Relaxed structures from a DFT study of the aqueous cleavage of the Ge-Si bond of GeH2(SiH3)-SiH3 (a cluster model of SiGe) by water (helped by ethylenediamine); 3 further explicit waters

They can include metastable forms and fragments. Learned potentials proposed many of the starting structures.

The reactants' complex (2 C, 1 Ge, 24 H, 2 N, 4 O and 2 Si atoms, singlet), relaxed in B3LYP-D4 in a continuum of water:
35
pbc="F F F"
Si -3.411 -0.683 0.107
Ge -2.593 1.076 -1.296
Si -1.09 0.202 -2.935
O 3.093 -0.997 -0.635
N 1.324 1.044 1.416
C 0.02 0.393 1.588
C -0.055 -0.656 2.695
N 0.854 -1.787 2.448
O 0.821 -2.588 -0.16
O 1.137 2.774 -0.656
O 2.701 1.246 -2.281
H -4.55 -1.368 -0.559
H -3.875 -0.16 1.419
H -2.342 -1.685 0.351
H -3.784 1.765 -2.001
H -1.884 2.151 -0.446
H -1.826 -0.7 -3.86
H -0.019 -0.582 -2.269
H -0.46 1.286 -3.734
H 2.884 -0.251 -1.239
H 2.264 -1.52 -0.552
H 2.035 0.37 1.12
H 0.192 2.814 -0.87
H -0.733 1.17 1.795
H -0.25 -0.068 0.626
H 0.142 -0.172 3.671
H -1.085 -1.046 2.731
H 1.824 -1.505 2.607
H 0.67 -2.537 3.116
H 0.782 -2.324 0.816
H 0.036 -2.181 -0.558
H 1.645 1.455 2.295
H 2.262 1.073 -3.127
H 1.196 2.162 0.154
H 2.077 1.829 -1.777

The products' complex (2 C, 1 Ge, 24 H, 2 N, 4 O and 2 Si atoms, singlet), relaxed in B3LYP-D4 in a continuum of water:
35
pbc="F F F"
Si -2.104 -2.355 -1.859
Ge 0.159 -2.058 -1.125
Si 3.604 -1.852 1.282
O 0.188 -0.898 0.282
N -0.054 2.802 -1.344
C -1.071 1.873 -1.864
C -2.181 1.615 -0.853
N -1.69 0.997 0.389
O 1.704 1.446 0.314
O 0.9 1.525 2.999
O 0.191 -1.236 2.956
H -2.992 -2.522 -0.68
H -2.558 -1.182 -2.645
H -2.192 -3.57 -2.71
H 1.079 -1.47 -2.217
H 0.783 -3.35 -0.565
H 3.314 -0.674 2.132
H 5.017 -2.264 1.481
H 3.394 -1.506 -0.144
H -0.576 -0.215 0.258
H 2.712 -2.974 1.658
H 0.586 3.067 -2.096
H -0.496 3.672 -1.035
H -1.543 2.249 -2.79
H -0.572 0.923 -2.117
H -2.91 0.931 -1.312
H -2.714 2.564 -0.651
H -2.48 0.701 0.965
H -1.177 1.681 0.949
H 1.064 1.991 -0.235
H 1.332 0.539 0.252
H 1.203 1.588 2.063
H 0.626 0.587 3.086
H -0.727 -1.405 3.213
H 0.18 -1.221 1.963

An intermediate (2 C, 1 Ge, 24 H, 2 N, 4 O and 2 Si atoms, singlet), relaxed in B3LYP-D4 in a continuum of water:
35
pbc="F F F"
Si -2.422 1.422 1.826
Ge -0.855 -0.278 2.447
Si -2.977 -1.243 -1.067
O -0.434 -1.294 0.976
N 0.298 2.554 -1.315
C -0.019 1.236 -1.884
C 1.18 0.299 -1.885
N 1.607 -0.075 -0.51
O 3.352 -2.333 -0.354
O 1.738 2.466 1.013
O 1.228 -3.435 0.984
H -2.025 2.053 0.545
H -3.794 0.871 1.716
H -2.416 2.463 2.89
H 0.512 0.276 2.889
H -1.394 -1.246 3.523
H -3.661 0.097 -1.322
H -4.244 -2.089 -0.96
H -2.651 -1.567 -2.523
H 1.912 0.746 0.04
H -1.237 -1.349 0.347
H 0.886 3.084 -1.964
H -0.56 3.096 -1.202
H -0.829 0.785 -1.289
H -0.383 1.305 -2.924
H 2.043 0.754 -2.395
H 0.921 -0.63 -2.411
H 0.818 -0.518 0.023
H 2.377 -0.776 -0.521
H 4.114 -2.244 0.238
H 2.659 -2.792 0.184
H 1.136 2.566 0.211
H 1.158 2.18 1.735
H 1.376 -3.706 1.903
H 0.587 -2.678 1.036
